Relaxed structures from a DFT study of Ta at the (21-31) twin boundary in hcp Ru

They can include metastable forms and reference structures, such as a clean host or a free molecule. Learned potentials proposed many of the starting structures, and made any amorphous part.

A periodic cell (Ru167Ta), relaxed in r2SCAN with the first 24 atoms held:
168
Lattice="8.6692 6.1701 0 -6.474 6.1701 0 0 0 24.8674" pbc="T T T"
Ru -2.416 6.273 0.571
Ru 2.632 6.273 0.571
Ru 7.68 6.273 0.571
Ru -1.919 2.56 0.914
Ru 3.129 2.56 0.914
Ru 1.702 8.73 0.914
Ru -0.534 4.715 1.592
Ru 4.514 4.715 1.592
Ru 3.087 10.885 1.592
Ru 0.551 2.303 1.689
Ru -0.875 8.473 1.689
Ru 4.173 8.473 1.689
Ru -2.361 2.955 23.524
Ru 2.687 2.955 23.524
Ru -3.431 5.287 23.465
Ru 1.617 5.287 23.465
Ru 6.665 5.287 23.465
Ru 1.261 9.125 23.524
Ru 0.234 3.251 24.295
Ru -1.192 9.421 24.295
Ru 3.856 9.421 24.295
Ru -5.105 6.892 24.648
Ru -0.057 6.892 24.648
Ru 4.99 6.892 24.648
Ru -3.017 4.41 2.399
Ru 2.032 4.41 2.399
Ru 0.606 10.58 2.401
Ru -4.115 6.791 2.509
Ru 0.933 6.79 2.509
Ru 5.981 6.791 2.51
Ru -0.159 0.359 3.259
Ru -1.586 6.528 3.257
Ru 3.463 6.528 3.259
Ru -1.244 2.753 3.475
Ru 3.805 2.754 3.476
Ru 2.379 8.924 3.476
Ru 1.278 2.458 4.157
Ru -0.148 8.63 4.158
Ru 4.9 8.629 4.158
Ru -4.86 4.864 4.255
Ru 0.187 4.863 4.252
Ru 5.236 4.863 4.257
Ru -2.337 4.573 4.988
Ru 2.712 4.574 4.989
Ru 1.285 10.744 4.991
Ru -3.403 6.97 5.134
Ru 1.646 6.97 5.135
Ru 6.693 6.968 5.134
Ru -0.88 6.679 5.848
Ru 0.546 0.508 5.852
Ru 4.168 6.679 5.855
Ru -0.529 2.928 6.015
Ru -1.954 9.099 6.018
Ru 3.091 9.099 6.018
Ru 2.002 2.615 6.729
Ru 0.575 8.789 6.728
Ru 5.622 8.786 6.729
Ru -4.133 5.033 6.874
Ru 0.92 5.033 6.87
Ru 5.967 5.035 6.878
Ru -1.608 4.75 7.617
Ru 3.447 4.75 7.624
Ru 2.016 10.921 7.631
Ru -2.665 7.143 7.752
Ru 2.389 7.146 7.754
Ru 7.436 7.143 7.754
Ru -5.193 6.846 8.468
Ru -0.151 6.841 8.457
Ru 4.908 6.847 8.473
Ru 0.194 3.093 8.586
Ru -1.232 9.264 8.597
Ru 3.82 9.267 8.591
Ru -2.305 2.799 9.274
Ru 2.746 2.795 9.279
Ru 1.325 8.98 9.278
Ru -3.441 5.182 9.523
Ru 1.625 5.167 9.496
Ru 6.656 5.179 9.537
Ru -0.915 4.903 10.218
Ru 4.128 4.891 10.263
Ru 2.697 11.064 10.266
Ru -0.534 1.114 10.351
Ru -1.962 7.281 10.361
Ru 3.115 7.281 10.355
Ru 0.612 7.048 10.943
Ru -4.485 7.067 11.017
Ru 5.64 7.058 11.035
Ru 0.935 3.244 11.071
Ru -0.495 9.374 11.094
Ru 4.56 9.381 11.088
Ru -1.641 2.938 11.852
Ru 3.373 2.912 11.876
Ru 1.957 9.078 11.864
Ru -2.853 5.415 12.186
Ru 2.264 5.446 12.184
Ru 7.31 5.445 12.208
Ru -5.486 6.084 13.006
Ta -0.511 6.069 12.984
Ru 4.619 6.075 13.008
Ru 0.55 3.559 13.365
Ru -0.922 9.775 13.353
Ru 4.11 9.778 13.354
Ru -0.906 1.456 14.031
Ru 2.709 7.618 14.021
Ru -1.967 3.868 14.116
Ru 3.075 3.901 14.124
Ru -2.345 7.666 14.075
Ru 1.648 10.045 14.127
Ru 5.199 7.932 14.845
Ru 1.577 1.751 14.868
Ru -3.776 5.549 14.943
Ru 0.17 7.971 14.892
Ru 1.276 5.546 14.977
Ru 6.308 5.551 14.957
Ru -1.274 5.815 15.719
Ru 3.788 5.829 15.706
Ru 2.353 11.986 15.703
Ru -0.189 3.43 15.92
Ru -1.618 9.601 15.922
Ru 3.438 9.592 15.922
Ru -2.705 3.718 16.596
Ru 2.342 3.711 16.602
Ru 0.918 9.884 16.611
Ru -3.053 7.486 16.714
Ru 2.015 7.483 16.709
Ru 7.053 7.482 16.699
Ru 0.904 1.604 17.442
Ru -0.513 7.769 17.441
Ru 4.536 7.775 17.441
Ru -4.496 5.377 17.578
Ru 0.551 5.373 17.585
Ru 5.6 5.382 17.587
Ru -1.974 5.667 18.303
Ru 3.077 5.665 18.301
Ru 1.649 11.834 18.296
Ru -0.896 3.248 18.464
Ru 4.154 3.246 18.466
Ru 2.728 9.417 18.468
Ru -3.426 3.556 19.175
Ru 1.622 3.557 19.177
Ru 0.197 9.728 19.178
Ru -3.77 7.31 19.327
Ru 1.281 7.309 19.325
Ru 6.329 7.308 19.324
Ru 0.18 1.423 20.077
Ru -1.247 7.593 20.077
Ru 3.802 7.592 20.074
Ru -5.24 5.201 20.2
Ru -0.192 5.2 20.205
Ru 4.857 5.2 20.204
Ru -2.707 5.495 20.917
Ru 2.341 5.494 20.919
Ru 7.389 5.494 20.918
Ru -1.62 3.079 21.038
Ru 3.429 3.078 21.038
Ru 2.003 9.247 21.038
Ru 0.879 3.372 21.722
Ru -0.547 9.543 21.723
Ru 4.502 9.544 21.72
Ru -4.459 7.163 21.974
Ru 0.589 7.163 21.974
Ru 5.637 7.163 21.973
Ru -0.501 1.278 22.701
Ru -1.927 7.447 22.701
Ru 3.121 7.448 22.702
Ru -0.889 5.061 22.8
Ru 4.159 5.062 22.802
Ru 2.733 11.232 22.8

A periodic cell (Ru167Ta), relaxed in r2SCAN with the first 24 atoms held:
168
Lattice="8.6692 6.1701 0 -6.474 6.1701 0 0 0 24.8674" pbc="T T T"
Ru -2.416 6.273 0.571
Ru 2.632 6.273 0.571
Ru 7.68 6.273 0.571
Ru -1.919 2.56 0.914
Ru 3.129 2.56 0.914
Ru 1.702 8.73 0.914
Ru -0.534 4.715 1.592
Ru 4.514 4.715 1.592
Ru 3.087 10.885 1.592
Ru 0.551 2.303 1.689
Ru -0.875 8.473 1.689
Ru 4.173 8.473 1.689
Ru -2.361 2.955 23.524
Ru 2.687 2.955 23.524
Ru -3.431 5.287 23.465
Ru 1.617 5.287 23.465
Ru 6.665 5.287 23.465
Ru 1.261 9.125 23.524
Ru 0.234 3.251 24.295
Ru -1.192 9.421 24.295
Ru 3.856 9.421 24.295
Ru -5.105 6.892 24.648
Ru -0.057 6.892 24.648
Ru 4.99 6.892 24.648
Ru -3.017 4.413 2.401
Ru 2.031 4.412 2.4
Ru 0.605 10.582 2.402
Ru -4.116 6.793 2.511
Ru 0.931 6.793 2.511
Ru 5.98 6.793 2.512
Ru -0.16 0.363 3.26
Ru -1.587 6.532 3.261
Ru 3.461 6.532 3.259
Ru -1.244 2.759 3.476
Ru 3.803 2.758 3.476
Ru 2.378 8.928 3.476
Ru 1.275 2.465 4.159
Ru -0.151 8.635 4.159
Ru 4.898 8.635 4.158
Ru -4.863 4.869 4.258
Ru 0.185 4.869 4.257
Ru 5.232 4.869 4.256
Ru -2.339 4.58 4.992
Ru 2.707 4.581 4.99
Ru 1.282 10.75 4.993
Ru -3.405 6.976 5.139
Ru 1.642 6.977 5.136
Ru 6.69 6.977 5.136
Ru 0.544 0.517 5.858
Ru -0.883 6.687 5.856
Ru 4.164 6.686 5.855
Ru -0.533 2.937 6.021
Ru -1.958 9.107 6.018
Ru 3.09 9.107 6.018
Ru 1.998 2.627 6.732
Ru 0.57 8.797 6.732
Ru 5.62 8.798 6.73
Ru -4.134 5.045 6.88
Ru 0.913 5.046 6.879
Ru 5.963 5.044 6.879
Ru -1.612 4.76 7.629
Ru 3.437 4.761 7.622
Ru 2.015 10.931 7.628
Ru -2.665 7.152 7.759
Ru 2.379 7.155 7.758
Ru 7.434 7.156 7.758
Ru -5.19 6.862 8.479
Ru -0.157 6.859 8.481
Ru 4.903 6.861 8.469
Ru 0.19 3.107 8.591
Ru -1.238 9.278 8.593
Ru 3.81 9.278 8.591
Ru -2.311 2.809 9.28
Ru 2.735 2.809 9.273
Ru 1.314 8.985 9.28
Ru -3.445 5.195 9.53
Ru 1.607 5.203 9.524
Ru 6.661 5.191 9.52
Ru 4.137 4.928 10.223
Ru -0.928 4.905 10.254
Ru 3.082 7.3 10.348
Ru 2.695 11.077 10.265
Ru -0.528 1.121 10.352
Ru -1.97 7.299 10.391
Ru 0.569 7.073 11.018
Ru 5.625 7.056 11.02
Ru 0.925 3.252 11.079
Ru -4.458 7.083 11.069
Ru -0.496 9.411 11.081
Ru 4.547 9.385 11.078
Ru 3.387 3.026 11.82
Ru -1.652 2.897 11.862
Ru 1.952 9.096 11.868
Ru -2.794 5.361 12.163
Ru 2.243 5.496 12.206
Ru 7.311 5.456 12.216
Ru -0.392 5.958 12.996
Ru -5.462 6.07 13.018
Ru 4.61 6.077 13.006
Ru 0.55 3.531 13.367
Ru 4.134 9.745 13.353
Ru -0.887 9.818 13.358
Ta -2.413 7.515 13.76
Ru -0.887 1.443 14.041
Ru 2.738 7.618 14.036
Ru -1.95 3.857 14.118
Ru 3.066 3.893 14.114
Ru 1.664 10.043 14.128
Ru 0.189 7.914 14.83
Ru 1.581 1.751 14.89
Ru 5.22 7.921 14.852
Ru -3.78 5.511 14.96
Ru 1.253 5.542 14.961
Ru 6.321 5.549 14.962
Ru -1.25 5.82 15.679
Ru 3.79 5.806 15.708
Ru 2.359 11.977 15.712
Ru -0.187 3.42 15.933
Ru -1.615 9.573 15.901
Ru 3.442 9.576 15.927
Ru -2.696 3.701 16.602
Ru 2.357 3.695 16.594
Ru 0.92 9.867 16.596
Ru -3.031 7.479 16.729
Ru 2.014 7.471 16.698
Ru 7.062 7.474 16.705
Ru -0.512 7.764 17.421
Ru 4.541 7.759 17.442
Ru 0.915 1.592 17.451
Ru -4.486 5.364 17.577
Ru 0.561 5.363 17.581
Ru 5.602 5.358 17.574
Ru -1.965 5.655 18.299
Ru 3.075 5.661 18.296
Ru 1.655 11.824 18.3
Ru -0.891 3.239 18.466
Ru 4.162 3.237 18.459
Ru 2.729 9.404 18.464
Ru -3.42 3.547 19.174
Ru 1.629 3.547 19.176
Ru 0.199 9.719 19.172
Ru -3.76 7.298 19.32
Ru 1.282 7.303 19.321
Ru 6.331 7.299 19.322
Ru 0.183 1.415 20.076
Ru -1.242 7.585 20.071
Ru 3.803 7.586 20.071
Ru -5.237 5.193 20.204
Ru -0.187 5.194 20.2
Ru 4.86 5.195 20.201
Ru -2.703 5.489 20.917
Ru 2.344 5.489 20.917
Ru 7.39 5.488 20.917
Ru -1.617 3.072 21.039
Ru 3.431 3.071 21.037
Ru 2.005 9.241 21.036
Ru 0.883 3.369 21.72
Ru -0.545 9.539 21.721
Ru 4.502 9.538 21.722
Ru -4.456 7.159 21.971
Ru 0.59 7.16 21.971
Ru 5.638 7.159 21.971
Ru -0.5 1.275 22.702
Ru -1.925 7.445 22.701
Ru 3.122 7.445 22.702
Ru -0.889 5.059 22.8
Ru 4.159 5.059 22.799
Ru 2.734 11.229 22.799

A periodic cell (Ru167Ta), relaxed in r2SCAN with the first 24 atoms held:
168
Lattice="8.6692 6.1701 0 -6.474 6.1701 0 0 0 24.8674" pbc="T T T"
Ru -2.416 6.273 0.571
Ru 2.632 6.273 0.571
Ru 7.68 6.273 0.571
Ru -1.919 2.56 0.914
Ru 3.129 2.56 0.914
Ru 1.702 8.73 0.914
Ru -0.534 4.715 1.592
Ru 4.514 4.715 1.592
Ru 3.087 10.885 1.592
Ru 0.551 2.303 1.689
Ru -0.875 8.473 1.689
Ru 4.173 8.473 1.689
Ru -2.361 2.955 23.524
Ru 2.687 2.955 23.524
Ru -3.431 5.287 23.465
Ru 1.617 5.287 23.465
Ru 6.665 5.287 23.465
Ru 1.261 9.125 23.524
Ru 0.234 3.251 24.295
Ru -1.192 9.421 24.295
Ru 3.856 9.421 24.295
Ru -5.105 6.892 24.648
Ru -0.057 6.892 24.648
Ru 4.99 6.892 24.648
Ru -3.015 4.408 2.401
Ru 2.032 4.408 2.402
Ru 0.605 10.579 2.4
Ru -4.115 6.789 2.51
Ru 0.933 6.79 2.511
Ru 5.981 6.79 2.51
Ru -0.159 0.357 3.259
Ru -1.586 6.527 3.258
Ru 3.463 6.528 3.258
Ru -1.243 2.752 3.477
Ru 3.804 2.751 3.475
Ru 2.379 8.922 3.475
Ru 1.278 2.459 4.158
Ru -0.149 8.628 4.157
Ru 4.9 8.627 4.158
Ru -4.861 4.861 4.255
Ru 0.187 4.862 4.256
Ru 5.234 4.861 4.254
Ru -2.338 4.572 4.992
Ru 2.711 4.571 4.988
Ru 1.285 10.742 4.989
Ru -3.404 6.967 5.132
Ru 1.644 6.967 5.13
Ru 6.693 6.967 5.135
Ru 0.546 0.504 5.854
Ru -0.882 6.675 5.851
Ru 4.167 6.675 5.854
Ru -0.53 2.926 6.017
Ru -1.956 9.095 6.017
Ru 3.094 9.097 6.016
Ru 2 2.614 6.731
Ru 0.577 8.782 6.729
Ru 5.624 8.784 6.729
Ru -4.131 5.03 6.878
Ru 0.918 5.034 6.876
Ru 5.967 5.03 6.875
Ru -1.606 4.746 7.627
Ru 3.448 4.743 7.624
Ru 2.019 10.917 7.624
Ru -2.666 7.14 7.752
Ru 2.389 7.137 7.758
Ru 7.437 7.14 7.753
Ru -5.194 6.842 8.474
Ru 4.911 6.841 8.464
Ru -0.152 6.85 8.458
Ru 0.194 3.09 8.598
Ru -1.232 9.253 8.589
Ru 3.812 9.261 8.59
Ru -2.305 2.793 9.282
Ru 2.741 2.8 9.284
Ru 1.312 8.969 9.276
Ru -3.439 5.169 9.527
Ru 1.595 5.169 9.49
Ru 6.666 5.178 9.52
Ru -0.915 4.883 10.254
Ru 4.127 4.898 10.251
Ru -1.974 7.263 10.328
Ru 3.103 7.299 10.331
Ru 2.695 11.052 10.259
Ru -0.531 1.103 10.356
Ru -4.469 7.043 11.021
Ru 0.538 7.053 11.013
Ru 5.64 7.05 11.007
Ru 0.948 3.211 11.096
Ru -0.495 9.405 11.087
Ru 4.555 9.389 11.095
Ru -1.659 2.917 11.861
Ru 3.42 2.881 11.857
Ru 1.949 9.058 11.873
Ru -2.799 5.446 12.208
Ru 7.314 5.437 12.188
Ta 2.254 5.494 12.261
Ru -5.486 6.071 13.008
Ru -0.461 6.103 13.001
Ru 4.646 6.113 13.017
Ru 0.476 3.607 13.356
Ru -0.922 9.785 13.358
Ru 4.12 9.786 13.353
Ru -0.901 1.454 14.033
Ru -2.315 7.63 14.045
Ru -1.98 3.877 14.127
Ru 3.084 3.871 14.124
Ru 2.737 7.664 14.093
Ru 1.653 10.053 14.125
Ru 1.589 1.775 14.839
Ru 0.162 7.941 14.853
Ru 5.221 7.947 14.866
Ru -3.787 5.561 14.955
Ru 1.254 5.566 14.96
Ru 6.318 5.556 14.973
Ru -1.272 5.817 15.714
Ru 3.777 5.826 15.704
Ru 2.355 11.994 15.708
Ru -0.181 3.429 15.924
Ru -1.598 9.596 15.928
Ru 3.443 9.604 15.929
Ru -2.699 3.721 16.605
Ru 2.345 3.724 16.602
Ru 0.919 9.893 16.601
Ru -3.039 7.487 16.703
Ru 2.006 7.485 16.711
Ru 7.061 7.485 16.709
Ru 0.914 1.607 17.435
Ru -0.512 7.771 17.443
Ru 4.536 7.776 17.441
Ru -4.495 5.382 17.579
Ru 0.551 5.378 17.59
Ru 5.599 5.38 17.581
Ru -1.972 5.669 18.301
Ru 3.076 5.669 18.301
Ru 1.652 11.839 18.301
Ru -0.894 3.248 18.467
Ru 4.156 3.248 18.465
Ru 2.728 9.42 18.468
Ru -3.424 3.56 19.176
Ru 1.625 3.558 19.176
Ru 0.198 9.73 19.176
Ru -3.767 7.313 19.325
Ru 1.281 7.313 19.33
Ru 6.329 7.311 19.326
Ru 0.181 1.424 20.074
Ru -1.246 7.595 20.074
Ru 3.802 7.594 20.076
Ru -5.238 5.203 20.203
Ru -0.19 5.201 20.2
Ru 4.856 5.203 20.203
Ru -2.705 5.497 20.919
Ru 2.343 5.495 20.919
Ru 7.39 5.495 20.918
Ru -1.618 3.079 21.037
Ru 3.429 3.078 21.037
Ru 2.003 9.249 21.039
Ru 0.88 3.375 21.721
Ru -0.547 9.544 21.722
Ru 4.502 9.545 21.721
Ru -4.459 7.164 21.973
Ru 0.589 7.164 21.973
Ru 5.637 7.164 21.973
Ru -0.501 1.278 22.7
Ru -1.927 7.448 22.702
Ru 3.121 7.448 22.702
Ru -0.889 5.062 22.803
Ru 4.16 5.062 22.801
Ru 2.733 11.232 22.801

A periodic cell (Ru167Ta), relaxed in r2SCAN with the first 24 atoms held:
168
Lattice="8.6692 6.1701 0 -6.474 6.1701 0 0 0 24.8674" pbc="T T T"
Ru -2.416 6.273 0.571
Ru 2.632 6.273 0.571
Ru 7.68 6.273 0.571
Ru -1.919 2.56 0.914
Ru 3.129 2.56 0.914
Ru 1.702 8.73 0.914
Ru -0.534 4.715 1.592
Ru 4.514 4.715 1.592
Ru 3.087 10.885 1.592
Ru 0.551 2.303 1.689
Ru -0.875 8.473 1.689
Ru 4.173 8.473 1.689
Ru -2.361 2.955 23.524
Ru 2.687 2.955 23.524
Ru -3.431 5.287 23.465
Ru 1.617 5.287 23.465
Ru 6.665 5.287 23.465
Ru 1.261 9.125 23.524
Ru 0.234 3.251 24.295
Ru -1.192 9.421 24.295
Ru 3.856 9.421 24.295
Ru -5.105 6.892 24.648
Ru -0.057 6.892 24.648
Ru 4.99 6.892 24.648
Ru -3.016 4.409 2.406
Ru 2.031 4.409 2.402
Ru 0.605 10.578 2.402
Ru -4.116 6.791 2.512
Ru 0.932 6.79 2.511
Ru 5.98 6.789 2.509
Ru -0.16 0.357 3.258
Ru -1.586 6.528 3.257
Ru 3.461 6.527 3.259
Ru -1.244 2.75 3.474
Ru 3.806 2.751 3.477
Ru 2.377 8.92 3.477
Ru 1.279 2.457 4.157
Ru -0.149 8.629 4.158
Ru 4.897 8.626 4.155
Ru -4.865 4.859 4.253
Ru 0.186 4.86 4.257
Ru 5.232 4.862 4.255
Ru -2.339 4.567 4.99
Ru 2.71 4.571 4.992
Ru 1.283 10.738 4.994
Ru -3.402 6.963 5.132
Ru 1.642 6.966 5.136
Ru 6.691 6.966 5.136
Ru 0.544 0.504 5.855
Ru -0.88 6.673 5.861
Ru 4.164 6.672 5.853
Ru -0.529 2.922 6.018
Ru -1.958 9.095 6.022
Ru 3.092 9.097 6.017
Ru 2.01 2.607 6.727
Ru 0.575 8.783 6.734
Ru 5.622 8.783 6.734
Ru -4.132 5.028 6.88
Ru 0.914 5.026 6.887
Ru 5.966 5.032 6.876
Ru -1.601 4.747 7.612
Ru 3.448 4.745 7.622
Ru 2.014 10.915 7.628
Ru -2.659 7.135 7.763
Ru 2.381 7.134 7.759
Ru 7.432 7.134 7.756
Ru -5.196 6.844 8.47
Ru -0.15 6.843 8.47
Ru 4.893 6.838 8.469
Ru 0.202 3.074 8.586
Ru -1.234 9.258 8.599
Ru 3.807 9.257 8.593
Ru -2.326 2.768 9.278
Ru 2.723 2.801 9.273
Ru 1.312 8.967 9.284
Ru -3.455 5.175 9.514
Ru 1.622 5.178 9.534
Ru 6.649 5.173 9.518
Ru 4.12 4.885 10.264
Ru 2.682 11.071 10.262
Ru -0.544 1.115 10.366
Ta -0.925 4.866 10.374
Ru -1.973 7.301 10.354
Ru 3.079 7.279 10.36
Ru -4.452 7.02 11.012
Ru 5.608 7.033 11.011
Ru 0.957 3.148 11.112
Ru 0.59 7.077 11.057
Ru -0.492 9.402 11.095
Ru 4.545 9.393 11.079
Ru -1.717 2.869 11.904
Ru 3.404 2.909 11.874
Ru 1.973 9.105 11.864
Ru 2.259 5.437 12.2
Ru 7.294 5.457 12.212
Ru -2.827 5.45 12.257
Ru -5.498 6.081 13.01
Ru -0.435 6.12 13.035
Ru 4.604 6.072 13.01
Ru 0.471 3.658 13.337
Ru -0.932 9.793 13.358
Ru 4.116 9.798 13.353
Ru 2.728 7.635 14.03
Ru -0.888 1.465 14.055
Ru -1.977 3.881 14.147
Ru 3.06 3.881 14.125
Ru -2.316 7.642 14.053
Ru 1.645 10.053 14.127
Ru 1.587 1.778 14.837
Ru 5.21 7.94 14.841
Ru 0.166 7.954 14.86
Ru -3.787 5.565 14.958
Ru 1.259 5.569 14.959
Ru 6.31 5.563 14.952
Ru -1.271 5.826 15.718
Ru 3.779 5.821 15.701
Ru 2.353 11.99 15.709
Ru -0.177 3.428 15.915
Ru -1.614 9.599 15.92
Ru 3.439 9.595 15.916
Ru -2.703 3.722 16.602
Ru 2.343 3.723 16.601
Ru 0.918 9.892 16.6
Ru -3.042 7.489 16.703
Ru 2.011 7.487 16.703
Ru 7.056 7.485 16.703
Ru 0.911 1.607 17.433
Ru -0.516 7.778 17.438
Ru 4.533 7.776 17.436
Ru -4.498 5.379 17.582
Ru 0.551 5.381 17.582
Ru 5.598 5.382 17.579
Ru -1.972 5.669 18.301
Ru 3.077 5.669 18.298
Ru 1.65 11.839 18.299
Ru -0.895 3.249 18.463
Ru 4.153 3.249 18.464
Ru 2.728 9.419 18.463
Ru -3.426 3.559 19.176
Ru 1.622 3.56 19.174
Ru 0.196 9.731 19.174
Ru -3.769 7.312 19.324
Ru 1.28 7.312 19.323
Ru 6.327 7.312 19.323
Ru 0.18 1.425 20.072
Ru -1.247 7.594 20.074
Ru 3.802 7.595 20.072
Ru -5.239 5.203 20.201
Ru -0.192 5.203 20.201
Ru 4.856 5.203 20.2
Ru -2.707 5.496 20.918
Ru 2.342 5.496 20.917
Ru 7.389 5.496 20.917
Ru -1.619 3.079 21.036
Ru 3.428 3.079 21.037
Ru 2.003 9.249 21.036
Ru 0.88 3.375 21.721
Ru -0.547 9.545 21.721
Ru 4.501 9.545 21.721
Ru -4.459 7.164 21.972
Ru 0.589 7.164 21.972
Ru 5.637 7.164 21.972
Ru -0.501 1.279 22.7
Ru -1.927 7.448 22.701
Ru 3.12 7.448 22.7
Ru -0.889 5.062 22.8
Ru 4.159 5.062 22.799
Ru 2.732 11.232 22.8

A periodic cell (Ru167Ta), relaxed in r2SCAN with the first 24 atoms held:
168
Lattice="8.6692 6.1701 0 -6.474 6.1701 0 0 0 24.8674" pbc="T T T"
Ru -2.416 6.273 0.571
Ru 2.632 6.273 0.571
Ru 7.68 6.273 0.571
Ru -1.919 2.56 0.914
Ru 3.129 2.56 0.914
Ru 1.702 8.73 0.914
Ru -0.534 4.715 1.592
Ru 4.514 4.715 1.592
Ru 3.087 10.885 1.592
Ru 0.551 2.303 1.689
Ru -0.875 8.473 1.689
Ru 4.173 8.473 1.689
Ru -2.361 2.955 23.524
Ru 2.687 2.955 23.524
Ru -3.431 5.287 23.465
Ru 1.617 5.287 23.465
Ru 6.665 5.287 23.465
Ru 1.261 9.125 23.524
Ru 0.234 3.251 24.295
Ru -1.192 9.421 24.295
Ru 3.856 9.421 24.295
Ru -5.105 6.892 24.648
Ru -0.057 6.892 24.648
Ru 4.99 6.892 24.648
Ru -3.016 4.41 2.402
Ru 2.032 4.41 2.402
Ru 0.606 10.581 2.401
Ru -4.115 6.791 2.511
Ru 0.933 6.791 2.512
Ru 5.981 6.792 2.512
Ru -0.158 0.359 3.261
Ru -1.585 6.529 3.261
Ru 3.463 6.529 3.26
Ru -1.243 2.754 3.478
Ru 3.805 2.755 3.478
Ru 2.379 8.925 3.477
Ru 1.278 2.461 4.16
Ru -0.149 8.631 4.159
Ru 4.899 8.63 4.16
Ru -4.861 4.865 4.258
Ru 0.187 4.865 4.257
Ru 5.234 4.865 4.258
Ru -2.337 4.575 4.993
Ru 2.711 4.574 4.994
Ru 1.284 10.745 4.992
Ru -3.403 6.971 5.137
Ru 1.644 6.97 5.136
Ru 6.693 6.97 5.138
Ru 0.545 0.51 5.858
Ru -0.881 6.679 5.856
Ru 4.167 6.68 5.856
Ru -0.53 2.93 6.021
Ru -1.956 9.1 6.021
Ru 3.091 9.101 6.02
Ru 2 2.618 6.735
Ru 0.574 8.787 6.731
Ru 5.622 8.788 6.732
Ru -4.13 5.038 6.881
Ru 0.918 5.036 6.88
Ru 5.964 5.037 6.879
Ru -1.605 4.753 7.631
Ru 3.443 4.751 7.631
Ru 2.015 10.923 7.629
Ru -2.661 7.144 7.759
Ru 2.388 7.145 7.757
Ru 7.436 7.146 7.76
Ru -0.143 6.848 8.473
Ru -5.192 6.851 8.48
Ru 4.905 6.85 8.473
Ru 0.196 3.098 8.601
Ru -1.231 9.266 8.596
Ru 3.815 9.268 8.593
Ru -2.303 2.802 9.278
Ru 2.75 2.797 9.281
Ru 1.315 8.973 9.278
Ru -3.439 5.185 9.529
Ru 1.61 5.174 9.53
Ru 6.653 5.18 9.528
Ru -0.92 4.897 10.254
Ru 4.121 4.897 10.264
Ru 3.091 7.285 10.348
Ru 2.693 11.063 10.253
Ru -0.536 1.114 10.366
Ru -1.962 7.282 10.357
Ru -4.468 7.052 11.038
Ru 0.584 7.06 11.015
Ru 5.628 7.061 11.027
Ru 0.948 3.21 11.087
Ru -0.492 9.388 11.088
Ru 4.555 9.396 11.081
Ru -1.665 2.942 11.847
Ru 3.389 2.912 11.87
Ru 1.967 9.083 11.855
Ru 7.275 5.429 12.195
Ru -2.788 5.459 12.222
Ru 2.262 5.458 12.197
Ru -5.506 5.961 12.956
Ru -0.439 6.122 12.991
Ru 4.619 6.077 12.999
Ru 0.436 3.727 13.321
Ru 4.132 9.746 13.347
Ru -0.92 9.79 13.354
Ru -0.96 1.449 13.975
Ru -2.265 7.633 14.033
Ru 2.73 7.623 14.031
Ru -1.986 3.86 14.128
Ru 3.075 3.91 14.115
Ru 1.652 10.033 14.118
Ta 1.597 1.765 14.692
Ru -3.761 5.521 14.945
Ru 0.185 7.939 14.858
Ru 5.198 7.928 14.862
Ru 1.267 5.56 14.964
Ru 6.314 5.552 14.95
Ru -1.282 5.824 15.699
Ru 3.782 5.821 15.716
Ru 2.347 11.986 15.697
Ru -0.187 3.421 15.904
Ru -1.619 9.589 15.912
Ru 3.441 9.592 15.919
Ru -2.707 3.707 16.614
Ru 2.344 3.737 16.6
Ru 0.916 9.885 16.597
Ru -3.04 7.485 16.697
Ru 2.007 7.484 16.707
Ru 7.066 7.477 16.694
Ru 0.897 1.591 17.449
Ru -0.505 7.776 17.433
Ru 4.536 7.771 17.441
Ru -4.504 5.381 17.571
Ru 0.546 5.377 17.577
Ru 5.602 5.372 17.58
Ru -1.973 5.656 18.296
Ru 3.076 5.662 18.299
Ru 1.651 11.837 18.293
Ru -0.895 3.248 18.46
Ru 4.155 3.243 18.458
Ru 2.724 9.417 18.463
Ru -3.426 3.558 19.171
Ru 1.622 3.552 19.168
Ru 0.195 9.724 19.175
Ru -3.765 7.307 19.32
Ru 1.282 7.309 19.324
Ru 6.329 7.308 19.321
Ru 0.182 1.423 20.07
Ru -1.245 7.591 20.07
Ru 3.801 7.591 20.073
Ru -5.238 5.2 20.198
Ru -0.192 5.198 20.199
Ru 4.857 5.2 20.2
Ru -2.705 5.492 20.918
Ru 2.342 5.494 20.919
Ru 7.388 5.493 20.918
Ru -1.62 3.079 21.037
Ru 3.428 3.075 21.034
Ru 2.003 9.246 21.035
Ru 0.879 3.373 21.724
Ru -0.547 9.542 21.72
Ru 4.501 9.544 21.721
Ru -4.459 7.163 21.973
Ru 0.589 7.162 21.972
Ru 5.636 7.163 21.97
Ru -0.5 1.278 22.694
Ru -1.927 7.448 22.699
Ru 3.121 7.446 22.699
Ru -0.888 5.062 22.8
Ru 4.159 5.061 22.8
Ru 2.734 11.232 22.799
